Relaxed surfaces of LiCu2O2 (Pnma)

Miller indices refer to the conventional cell with roughly a = 5.7 Å, b = 2.8 Å, c = 12.4 Å. A slab's termination, or an adsorbate's site, needn't be the most stable one. Unless it was free, the lattice is the bulk crystal's, which may come from another functional.

A (010) slab (48 Cu, 24 Li and 48 O atoms), relaxed in r2SCAN:
120
Lattice="11.3442 0 0 -5.6721 12.3943 0 0 0 21.2516" pbc="T T F"
Cu -0.633 2.994 7.084
Cu 5.039 2.994 7.084
Cu 2.161 3.198 7.089
Cu 7.833 3.198 7.089
O 2.224 1.417 7.156
O 7.896 1.417 7.156
O -0.629 4.777 7.177
O 5.043 4.777 7.177
O 4.969 1.223 7.306
O 10.641 1.223 7.306
O 2.114 4.97 7.311
O 7.786 4.97 7.311
Cu -0.66 6.581 7.334
Cu 5.012 6.581 7.334
Li 2.125 6.801 7.299
Li 7.797 6.801 7.299
Li -0.712 11.788 7.298
Li 4.961 11.788 7.298
Cu -3.503 12.014 7.338
Cu 2.169 12.014 7.338
O -2.086 7.394 8.346
O 3.587 7.394 8.346
O 0.689 7.564 8.319
O 6.361 7.563 8.319
Cu -2.132 9.218 8.338
Cu 3.54 9.218 8.338
Cu 0.706 9.374 8.338
Cu 6.378 9.374 8.338
O -2.151 11.03 8.318
O 3.521 11.03 8.319
O -4.923 11.197 8.352
O 0.749 11.197 8.352
Li 0.71 1.189 8.617
Li 6.382 1.189 8.618
Cu 3.574 1.379 8.572
Cu 9.246 1.379 8.572
Cu 0.727 4.824 8.581
Cu 6.399 4.824 8.581
Li -2.131 4.999 8.608
Li 3.541 4.999 8.608
Cu -0.684 7.449 9.781
Cu 4.988 7.449 9.781
Cu -3.521 11.144 9.786
Cu 2.151 11.144 9.787
Li 2.091 7.059 9.882
Li 7.763 7.059 9.882
Li -0.748 11.533 9.882
Li 4.924 11.533 9.882
O 2.19 1.339 10.019
O 7.862 1.339 10.019
O -0.648 4.857 10.022
O 5.024 4.857 10.022
O 4.893 1.173 10.058
O 10.565 1.173 10.058
Cu -0.698 3.025 10.099
Cu 4.974 3.025 10.099
Cu 2.135 3.172 10.097
Cu 7.808 3.172 10.097
O 2.052 5.025 10.057
O 7.724 5.025 10.057
O -2.052 7.37 11.194
O 3.62 7.369 11.194
O 0.648 7.537 11.23
O 6.32 7.537 11.23
Cu -2.135 9.223 11.155
Cu 3.537 9.223 11.155
Cu 0.698 9.37 11.152
Cu 6.37 9.37 11.152
O -2.19 11.055 11.232
O 3.482 11.055 11.233
O -4.893 11.221 11.194
O 0.78 11.221 11.194
Li 0.748 0.861 11.37
Li 6.42 0.861 11.37
Li -2.091 5.335 11.37
Li 3.581 5.335 11.37
Cu 3.521 1.25 11.465
Cu 9.193 1.251 11.465
Cu 0.684 4.945 11.47
Cu 6.356 4.945 11.47
Li 2.131 7.396 12.644
Li 7.803 7.396 12.644
Li -0.71 11.205 12.634
Li 4.963 11.205 12.634
Cu -0.727 7.571 12.671
Cu 4.945 7.571 12.671
Cu -3.574 11.015 12.68
Cu 2.098 11.015 12.68
O 4.923 1.197 12.9
O 10.595 1.197 12.9
O 2.151 1.365 12.933
O 7.823 1.365 12.933
Cu -0.706 3.02 12.914
Cu 4.966 3.02 12.914
Cu 2.132 3.176 12.914
Cu 7.804 3.176 12.914
O -0.689 4.831 12.933
O 4.983 4.831 12.933
O 2.086 5 12.906
O 7.758 5 12.906
Cu 3.503 0.38 13.913
Cu 9.175 0.38 13.913
Cu 0.66 5.814 13.918
Cu 6.332 5.813 13.918
O -2.114 7.424 13.94
O 3.558 7.424 13.94
O -4.969 11.172 13.945
O 0.703 11.172 13.945
Li 0.711 0.606 13.954
Li 6.384 0.606 13.954
Li -2.125 5.593 13.953
Li 3.547 5.593 13.953
O 0.629 7.617 14.075
O 6.301 7.617 14.075
O -2.224 10.977 14.096
O 3.448 10.977 14.096
Cu -2.161 9.196 14.163
Cu 3.511 9.196 14.163
Cu 0.633 9.4 14.168
Cu 6.306 9.4 14.168

A (010) slab with H added as an adsorbate (48 Cu, 1 H, 24 Li and 48 O atoms, net moment 1 μB), relaxed in r2SCAN with the first 60 atoms held:
121
Lattice="11.3442 0 0 -5.6721 12.3943 0 0 0 21.2516" pbc="T T F"
Cu -0.633 2.994 5.834
Cu 5.039 2.994 5.834
Cu 2.161 3.198 5.839
Cu 7.833 3.198 5.839
O 2.224 1.417 5.906
O 7.896 1.417 5.906
O -0.629 4.777 5.927
O 5.043 4.777 5.927
Li 2.125 6.801 6.049
Li 7.797 6.801 6.049
Li -0.712 11.788 6.048
Li 4.961 11.788 6.048
O 4.969 1.223 6.056
O 10.641 1.223 6.056
O 2.114 4.97 6.061
O 7.786 4.97 6.061
Cu -0.66 6.581 6.084
Cu 5.012 6.581 6.084
Cu -3.503 12.014 6.088
Cu 2.169 12.014 6.088
O -2.086 7.394 7.096
O 3.587 7.394 7.096
O 0.689 7.564 7.069
O 6.361 7.563 7.069
Cu -2.132 9.218 7.088
Cu 3.54 9.218 7.088
Cu 0.706 9.374 7.088
Cu 6.378 9.374 7.088
O -2.151 11.03 7.068
O 3.521 11.03 7.069
O -4.923 11.197 7.102
O 0.749 11.197 7.102
Cu 3.574 1.379 7.322
Cu 9.246 1.379 7.322
Cu 0.727 4.824 7.331
Cu 6.399 4.824 7.331
Li 0.71 1.189 7.367
Li 6.382 1.189 7.368
Li -2.131 4.999 7.358
Li 3.541 4.999 7.358
Cu -0.684 7.449 8.531
Cu 4.988 7.449 8.531
Cu -3.521 11.144 8.536
Cu 2.151 11.144 8.537
Li 2.091 7.059 8.632
Li 7.763 7.059 8.632
Li -0.748 11.533 8.632
Li 4.924 11.533 8.632
O 4.893 1.173 8.808
O 10.565 1.173 8.808
O 2.19 1.339 8.769
O 7.862 1.339 8.769
Cu -0.698 3.025 8.849
Cu 4.974 3.025 8.849
Cu 2.135 3.172 8.847
Cu 7.808 3.172 8.847
O -0.648 4.857 8.772
O 5.024 4.857 8.772
O 2.052 5.025 8.807
O 7.724 5.025 8.807
O -2.06 7.392 9.934
O 3.614 7.365 9.938
Cu -2.146 9.243 9.906
Cu 3.534 9.224 9.908
Cu 0.706 9.371 9.885
Cu 6.371 9.387 9.913
O -4.921 11.227 9.912
O 0.794 11.229 9.916
O 0.644 7.54 9.983
O 6.315 7.555 9.974
O -2.172 11.075 10.017
O 3.482 11.054 9.994
Li 0.757 0.86 10.107
Li 6.44 0.889 10.098
Li 3.57 5.305 10.115
Li -2.089 5.351 10.122
Cu 3.498 1.193 10.247
Cu 9.195 1.258 10.219
Cu 0.68 4.925 10.225
Cu 6.354 4.912 10.228
Li -0.587 11.34 11.183
Li 2.115 7.443 11.379
Li 7.776 7.465 11.383
Cu -0.742 7.649 11.416
Cu 4.927 7.567 11.412
Cu 2.087 10.987 11.439
Cu -3.501 11.119 11.418
Li 5.01 11.202 11.416
O 2.089 1.255 11.562
Cu 2.082 3.064 11.625
O 4.86 1.033 11.688
O 10.561 1.212 11.689
O 7.813 1.385 11.687
Cu 4.907 2.89 11.708
Cu -0.736 3.044 11.683
Cu 7.826 3.201 11.678
O 4.989 4.713 11.702
O -0.711 4.867 11.691
O 2.065 4.898 11.673
O 7.763 5.03 11.673
Cu 9.145 0.353 12.646
Cu 0.688 5.831 12.628
Cu 6.286 5.801 12.637
O -2.151 7.65 12.646
Li 0.75 0.639 12.681
Li 6.406 0.61 12.711
Li 3.532 5.539 12.68
Li -2.13 5.76 12.694
O 3.532 7.389 12.676
O -4.835 11.184 12.738
O 0.621 11.175 12.671
O 0.597 7.622 12.837
O 6.278 7.608 12.808
Cu 3.838 0.008 12.901
Cu 3.488 9.166 12.909
Cu 0.57 9.409 12.915
Cu 6.407 9.391 12.869
O 3.441 10.952 12.867
Cu -2.204 9.372 13.198
H -3.369 11.139 14.026
O -2.396 11.05 14.033

A (010) slab with H added as an adsorbate (48 Cu, 1 H, 24 Li and 48 O atoms, net moment 1 μB), relaxed in r2SCAN with the first 60 atoms held:
121
Lattice="11.3442 0 0 -5.6721 12.3943 0 0 0 21.2516" pbc="T T F"
Cu -0.633 2.994 5.834
Cu 5.039 2.994 5.834
Cu 2.161 3.198 5.839
Cu 7.833 3.198 5.839
O 2.224 1.417 5.906
O 7.896 1.417 5.906
O -0.629 4.777 5.927
O 5.043 4.777 5.927
Li 2.125 6.801 6.049
Li 7.797 6.801 6.049
Li -0.712 11.788 6.048
Li 4.961 11.788 6.048
O 4.969 1.223 6.056
O 10.641 1.223 6.056
O 2.114 4.97 6.061
O 7.786 4.97 6.061
Cu -0.66 6.581 6.084
Cu 5.012 6.581 6.084
Cu -3.503 12.014 6.088
Cu 2.169 12.014 6.088
O -2.086 7.394 7.096
O 3.587 7.394 7.096
O 0.689 7.564 7.069
O 6.361 7.563 7.069
Cu -2.132 9.218 7.088
Cu 3.54 9.218 7.088
Cu 0.706 9.374 7.088
Cu 6.378 9.374 7.088
O -2.151 11.03 7.068
O 3.521 11.03 7.069
O -4.923 11.197 7.102
O 0.749 11.197 7.102
Cu 3.574 1.379 7.322
Cu 9.246 1.379 7.322
Cu 0.727 4.824 7.331
Cu 6.399 4.824 7.331
Li 0.71 1.189 7.367
Li 6.382 1.189 7.368
Li -2.131 4.999 7.358
Li 3.541 4.999 7.358
Cu -0.684 7.449 8.531
Cu 4.988 7.449 8.531
Cu -3.521 11.144 8.536
Cu 2.151 11.144 8.537
Li 2.091 7.059 8.632
Li 7.763 7.059 8.632
Li -0.748 11.533 8.632
Li 4.924 11.533 8.632
O 4.893 1.173 8.808
O 10.565 1.173 8.808
O 2.19 1.339 8.769
O 7.862 1.339 8.769
Cu -0.698 3.025 8.849
Cu 4.974 3.025 8.849
Cu 2.135 3.172 8.847
Cu 7.808 3.172 8.847
O -0.648 4.857 8.772
O 5.024 4.857 8.772
O 2.052 5.025 8.807
O 7.724 5.025 8.807
Cu -2.177 9.221 9.826
Cu 0.736 9.341 9.841
O -2.086 7.372 9.93
O 3.582 7.418 9.927
Cu 3.493 9.281 9.926
Cu 6.327 9.374 9.883
O -2.142 11.052 9.86
O -4.911 11.225 9.945
O 0.768 11.206 9.911
O 0.62 7.523 9.982
O 6.287 7.545 9.971
O 3.462 11.107 10.014
Li 6.423 0.885 10.127
Li -2.097 5.316 10.125
Li 3.581 5.34 10.125
Li 0.829 0.871 10.221
Cu 3.561 1.234 10.246
Cu 9.221 1.208 10.228
Cu 0.697 4.885 10.247
Cu 6.371 4.92 10.239
Li -0.728 11.021 10.99
Li 4.998 11.336 11.114
Li 7.737 7.618 11.346
Cu -0.812 7.639 11.412
Li 2.052 7.556 11.364
Cu 4.864 7.65 11.408
Cu -3.673 10.825 11.397
Cu 1.789 11.037 11.531
O 10.674 1.115 11.604
O 5.028 1.279 11.63
Cu -0.652 2.962 11.677
Cu 7.873 3.041 11.737
Cu 4.975 3.101 11.691
O -0.666 4.802 11.713
O 2.071 4.863 11.725
O 5 4.927 11.698
O 7.759 4.876 11.703
O 2.327 1.177 11.787
O 7.964 1.195 11.777
Cu 2.191 3.019 11.762
Cu 3.915 0.034 12.564
Cu 0.698 5.908 12.596
Cu 6.431 5.956 12.591
Cu 9.432 0.144 12.677
Li -2.129 5.668 12.662
Li 3.526 5.683 12.681
O -2.229 7.553 12.663
O 3.453 7.553 12.659
O -0.078 11.327 12.691
Li 6.456 0.612 12.77
O 0.523 7.726 12.795
O 6.221 7.775 12.753
Cu 0.191 9.525 12.933
Cu -2.492 9.321 12.994
Cu 3.176 9.309 12.956
Cu 6.002 9.578 12.959
Li 1.277 0.14 13.059
O -2.957 11.116 13.147
O 2.699 11.063 13.165
O 5.408 11.388 13.376
H 4.923 11.17 14.183

A (010) slab (48 Cu, 24 Li and 48 O atoms, net moment 2 μB), relaxed in r2SCAN with the first 60 atoms held:
120
Lattice="11.3442 0 0 -5.6721 12.3943 0 0 0 21.2516" pbc="T T F"
Cu -0.633 2.994 5.834
Cu 5.039 2.994 5.834
Cu 2.161 3.198 5.839
Cu 7.833 3.198 5.839
O 2.224 1.417 5.906
O 7.896 1.417 5.906
O -0.629 4.777 5.927
O 5.043 4.777 5.927
Li 2.125 6.801 6.049
Li 7.797 6.801 6.049
Li -0.712 11.788 6.048
Li 4.961 11.788 6.048
O 4.969 1.223 6.056
O 10.641 1.223 6.056
O 2.114 4.97 6.061
O 7.786 4.97 6.061
Cu -0.66 6.581 6.084
Cu 5.012 6.581 6.084
Cu -3.503 12.014 6.088
Cu 2.169 12.014 6.088
O -2.086 7.394 7.096
O 3.587 7.394 7.096
O 0.689 7.564 7.069
O 6.361 7.563 7.069
Cu -2.132 9.218 7.088
Cu 3.54 9.218 7.088
Cu 0.706 9.374 7.088
Cu 6.378 9.374 7.088
O -2.151 11.03 7.068
O 3.521 11.03 7.069
O -4.923 11.197 7.102
O 0.749 11.197 7.102
Cu 3.574 1.379 7.322
Cu 9.246 1.379 7.322
Cu 0.727 4.824 7.331
Cu 6.399 4.824 7.331
Li 0.71 1.189 7.367
Li 6.382 1.189 7.368
Li -2.131 4.999 7.358
Li 3.541 4.999 7.358
Cu -0.684 7.449 8.531
Cu 4.988 7.449 8.531
Cu -3.521 11.144 8.536
Cu 2.151 11.144 8.537
Li 2.091 7.059 8.632
Li 7.763 7.059 8.632
Li -0.748 11.533 8.632
Li 4.924 11.533 8.632
O 4.893 1.173 8.808
O 10.565 1.173 8.808
O 2.19 1.339 8.769
O 7.862 1.339 8.769
Cu -0.698 3.025 8.849
Cu 4.974 3.025 8.849
Cu 2.135 3.172 8.847
Cu 7.808 3.172 8.847
O -0.648 4.857 8.772
O 5.024 4.857 8.772
O 2.052 5.025 8.807
O 7.724 5.025 8.807
O -2.052 7.373 9.941
O 3.621 7.367 9.943
Cu -2.135 9.226 9.917
Cu 3.536 9.22 9.905
Cu 0.701 9.366 9.903
Cu 6.372 9.372 9.901
O -4.901 11.221 9.928
O 0.781 11.219 9.944
O 0.65 7.533 9.979
O 6.321 7.539 9.978
O -2.182 11.059 9.993
O 3.482 11.053 9.981
Li 0.746 0.848 10.119
Li 6.424 0.859 10.118
Li -2.094 5.338 10.119
Li 3.583 5.334 10.117
Cu 3.514 1.244 10.209
Cu 9.192 1.251 10.216
Cu 0.685 4.948 10.219
Cu 6.358 4.937 10.222
Li 2.135 7.385 11.392
Li 7.802 7.41 11.395
Cu -0.726 7.575 11.42
Cu 4.946 7.57 11.42
Cu -3.563 10.988 11.443
Cu 2.102 11.013 11.426
Li -0.691 11.218 11.379
Li 4.97 11.202 11.38
O 4.901 1.166 11.649
O 10.588 1.198 11.652
O 2.138 1.376 11.682
O 7.813 1.357 11.684
Cu -0.71 3.021 11.664
Cu 4.961 2.996 11.665
Cu 2.139 3.185 11.665
Cu 7.803 3.168 11.665
O -0.684 4.832 11.684
O 4.991 4.81 11.689
O 2.091 5.006 11.652
O 7.763 4.991 11.654
Cu 3.453 0.344 12.624
Cu 9.171 0.376 12.664
Li 0.701 0.6 12.705
Li 6.374 0.6 12.71
Li -2.123 5.598 12.701
Li 3.557 5.589 12.703
Cu 0.666 5.811 12.668
Cu 6.339 5.813 12.661
O -2.118 7.428 12.684
O 3.558 7.42 12.69
O -4.977 11.172 12.697
O 0.712 11.166 12.694
O 0.629 7.611 12.833
O 6.301 7.616 12.823
O 3.451 10.972 12.84
Cu -2.129 9.202 12.92
Cu 3.508 9.192 12.913
Cu 0.637 9.394 12.915
Cu 6.32 9.4 12.917
O -2.211 10.978 12.981
